Relaxed structures: Fm-3m SrCl2(111) on Fm-3m Mg2Si(111)

3 cells of SrCl2(111) on 4 of Mg2Si(111), with [11-2] along [10-1]; the film is strained by +4.9% and +4.9% in the plane and −5.1% along its normal. The learned potential PET-MAD placed the film on the substrate, for up to three pairs of terminations. DFT then relaxed up to 6 Å on each side of the interface, with the rest of the substrate held and the rest of the film rigid, and the same atoms of each slab alone.

The interface (30 Cl, 56 Mg, 28 Si and 15 Sr atoms), relaxed in r2SCAN+rVV10:
129
Lattice="8.9404 0 0 -4.4702 7.7426 0 0 0 56" pbc="T T F"
Mg 0 2.584 6.539
Mg 4.47 2.584 6.539
Mg -2.235 6.455 6.539
Mg 2.235 6.455 6.539
Si 0 0.001 7.218
Si 4.47 0.001 7.218
Si -2.235 3.872 7.218
Si 2.235 3.872 7.218
Mg 2.236 1.291 8.209
Mg 6.707 1.291 8.209
Mg 0.001 5.162 8.209
Mg 4.472 5.162 8.209
Mg 0.001 0.001 9.988
Mg 4.471 0.001 9.988
Mg -2.234 3.872 9.988
Mg 2.236 3.872 9.988
Si 2.236 1.291 10.921
Si 6.706 1.291 10.921
Si 0 5.162 10.921
Si 4.471 5.162 10.921
Mg 0 2.581 11.817
Mg 4.47 2.581 11.817
Mg -2.235 6.452 11.817
Mg 2.235 6.452 11.817
Mg 2.235 1.29 13.642
Mg 6.705 1.29 13.642
Mg 0 5.162 13.642
Mg 4.47 5.162 13.642
Si 0 2.581 14.554
Si 4.47 2.581 14.554
Si -2.235 6.452 14.554
Si 2.235 6.452 14.554
Mg 0 0 15.467
Mg 4.47 0 15.467
Mg -2.235 3.871 15.467
Mg 2.235 3.871 15.467
Mg 0 2.581 17.292
Mg 4.47 2.581 17.292
Mg -2.235 6.452 17.292
Mg 2.235 6.452 17.292
Si 0 0 18.204
Si 4.47 0 18.204
Si -2.235 3.871 18.204
Si 2.235 3.871 18.204
Mg 2.235 1.29 19.116
Mg 6.705 1.29 19.116
Mg 0 5.162 19.116
Mg 4.47 5.162 19.116
Mg 0 0 20.942
Mg 4.47 0 20.942
Mg -2.235 3.871 20.942
Mg 2.235 3.871 20.942
Si 2.235 1.29 21.854
Si 6.705 1.29 21.854
Si 0 5.162 21.854
Si 4.47 5.162 21.854
Mg 0 2.581 22.766
Mg 4.47 2.581 22.766
Mg -2.235 6.452 22.766
Mg 2.235 6.452 22.766
Mg 2.235 1.29 24.591
Mg 6.705 1.29 24.591
Mg 0 5.162 24.591
Mg 4.47 5.162 24.591
Si -0.015 2.569 25.513
Si 4.467 2.599 25.511
Si -2.218 6.444 25.51
Si 2.234 6.452 25.498
Mg 4.481 0.023 26.434
Mg -2.236 3.872 26.426
Mg 2.209 3.868 26.436
Mg -4.456 7.719 26.436
Mg -0.073 2.619 28.247
Mg 4.533 2.622 28.245
Mg -2.235 6.375 28.244
Mg 2.231 6.45 28.228
Si 4.522 0.064 29.184
Si 2.146 3.886 29.187
Si 4.495 7.659 29.186
Si 6.703 3.873 29.339
Mg 2.23 1.288 29.586
Mg 6.811 1.274 30.043
Mg 4.4 5.073 30.046
Mg -0.041 5.263 30.046
Cl 7.9 1.3 32.423
Cl 3.889 4.109 32.427
Cl -0.601 6.183 32.421
Sr -2.23 3.868 33.136
Sr 2.245 1.285 33.291
Sr 2.243 6.444 33.276
Cl 5.056 1.247 34.124
Cl 0.861 3.734 34.123
Cl -3.663 6.606 34.12
Cl -2.229 3.861 36.09
Cl 2.242 1.279 36.243
Cl 2.244 6.441 36.16
Sr 5.224 1.28 37.033
Sr 0.753 3.86 37.033
Sr -3.717 6.441 37.033
Cl -0.738 1.279 37.916
Cl 3.732 3.86 37.916
Cl -0.738 6.441 37.916
Cl 5.223 1.279 39.964
Cl 0.753 3.86 39.964
Cl -3.717 6.441 39.964
Sr -0.737 1.28 40.847
Sr 3.734 3.86 40.847
Sr -0.737 6.441 40.847
Cl 2.242 1.279 41.73
Cl -2.228 3.86 41.73
Cl 2.242 6.441 41.73
Cl -0.737 1.279 43.777
Cl 3.733 3.86 43.777
Cl -0.737 6.441 43.777
Sr 2.244 1.28 44.66
Sr -2.227 3.86 44.66
Sr 2.244 6.441 44.66
Cl 5.222 1.279 45.532
Cl 0.752 3.86 45.532
Cl -3.718 6.441 45.532
Cl 2.236 1.276 47.574
Cl 6.706 3.857 47.574
Cl 2.236 6.438 47.574
Sr 5.216 1.272 48.435
Sr 0.746 3.853 48.435
Sr 5.216 6.433 48.435
Cl 8.201 1.277 49.39
Cl 3.731 3.858 49.39
Cl -0.739 6.439 49.39

The strained slab of Fm-3m SrCl2(111) alone (30 Cl and 15 Sr atoms), relaxed in r2SCAN+rVV10:
45
Lattice="8.9404 0 0 -4.4702 7.7426 0 0 0 30.24" pbc="T T F"
Cl -0.729 1.263 6.579
Cl 3.741 3.844 6.579
Cl -0.729 6.425 6.579
Sr 2.25 1.262 7.532
Sr 6.72 3.843 7.532
Sr 2.25 6.424 7.532
Cl 5.228 1.261 8.391
Cl 0.758 3.842 8.391
Cl 5.228 6.423 8.391
Cl 2.252 1.261 10.434
Cl -2.218 3.842 10.434
Cl 2.252 6.423 10.434
Sr 5.232 1.261 11.305
Sr 0.762 3.842 11.305
Sr -3.708 6.423 11.305
Cl 8.211 1.261 12.188
Cl 3.741 3.841 12.188
Cl -0.729 6.422 12.188
Cl 5.232 1.261 14.235
Cl 0.761 3.842 14.235
Cl -3.709 6.423 14.235
Sr -0.728 1.261 15.118
Sr 3.742 3.842 15.118
Sr -0.728 6.423 15.118
Cl 2.251 1.261 16.001
Cl 6.721 3.841 16.001
Cl 2.251 6.422 16.001
Cl -0.729 1.261 18.049
Cl 3.742 3.842 18.049
Cl -0.729 6.423 18.049
Sr 2.252 1.261 18.932
Sr -2.218 3.842 18.932
Sr 2.252 6.423 18.932
Cl 5.231 1.26 19.804
Cl 0.76 3.841 19.804
Cl 5.231 6.422 19.804
Cl 2.245 1.257 21.845
Cl 6.715 3.838 21.845
Cl 2.245 6.419 21.845
Sr 5.224 1.253 22.706
Sr 0.754 3.834 22.706
Sr 5.224 6.415 22.706
Cl 8.21 1.259 23.661
Cl 3.74 3.84 23.661
Cl -0.731 6.421 23.661
